Relaxed structures: Li4CaSb2

In Li4CaSb2, every Sb atom was replaced by P, As or Bi. Each began in the structure of Li4CaSb2, and the atoms and the lattice relaxed within its symmetry.

Li4CaSb2 (R-3m), relaxed in optB88-vdW (SIESTA):
{"group": "R-3m", "cell": {"a": 4.688, "c": 24.253}, "sites": [["Ca", "3a", 0, 0, 0], ["Li", "6c", 0, 0, 0.1361], ["Li", "6c", 0, 0, 0.4214], ["Sb", "6c", 0, 0, 0.2529]]}

Li4CaP2 (R-3m), relaxed in optB88-vdW (SIESTA):
{"group": "R-3m", "cell": {"a": 4.249, "c": 22.514}, "sites": [["Ca", "3a", 0, 0, 0], ["Li", "6c", 0, 0, 0.1378], ["Li", "6c", 0, 0, 0.4241], ["P", "6c", 0, 0, 0.2508]]}

Li4CaAs2 (R-3m), relaxed in r2SCAN (VASP):
{"group": "R-3m", "cell": {"a": 4.335, "c": 23.07}, "sites": [["As", "6c", 0, 0, 0.2504], ["Ca", "3a", 0, 0, 0], ["Li", "6c", 0, 0, 0.1367], ["Li", "6c", 0, 0, 0.4227]]}

Li4CaAs2 (R-3m), relaxed in optB88-vdW (SIESTA):
{"group": "R-3m", "cell": {"a": 4.368, "c": 23.032}, "sites": [["As", "6c", 0, 0, 0.2514], ["Ca", "3a", 0, 0, 0], ["Li", "6c", 0, 0, 0.1375], ["Li", "6c", 0, 0, 0.4234]]}

Li4CaBi2 (R-3m), relaxed in r2SCAN (VASP):
{"group": "R-3m", "cell": {"a": 4.757, "c": 24.741}, "sites": [["Bi", "6c", 0, 0, 0.2526], ["Ca", "3a", 0, 0, 0], ["Li", "6c", 0, 0, 0.1352], ["Li", "6c", 0, 0, 0.4214]]}

Li4CaBi2 (R-3m), relaxed in optB88-vdW (SIESTA):
{"group": "R-3m", "cell": {"a": 4.792, "c": 24.651}, "sites": [["Bi", "6c", 0, 0, 0.254], ["Ca", "3a", 0, 0, 0], ["Li", "6c", 0, 0, 0.1364], ["Li", "6c", 0, 0, 0.4227]]}

Li4CaBi2 (R-3m), held on the lattice of Li4CaSb2, relaxed in PBEsol (VASP):
{"group": "R-3m", "cell": {"a": 4.635, "c": 23.977}, "sites": [["Bi", "6c", 0, 0, 0.2536], ["Ca", "3a", 0, 0, 0], ["Li", "6c", 0, 0, 0.1358], ["Li", "6c", 0, 0, 0.4263]]}

Li4CaBi2 (R-3m), held on the lattice of Li4CaSb2, relaxed in r2SCAN (VASP):
{"group": "R-3m", "cell": {"a": 4.665, "c": 24.357}, "sites": [["Bi", "6c", 0, 0, 0.2523], ["Ca", "3a", 0, 0, 0], ["Li", "6c", 0, 0, 0.1358], ["Li", "6c", 0, 0, 0.4255]]}

Li4CaBi2 (R-3m), held on the lattice of Li4CaSb2, relaxed in optB88-vdW (SIESTA):
{"group": "R-3m", "cell": {"a": 4.688, "c": 24.255}, "sites": [["Bi", "6c", 0, 0, 0.2536], ["Ca", "3a", 0, 0, 0], ["Li", "6c", 0, 0, 0.1363], ["Li", "6c", 0, 0, 0.4251]]}
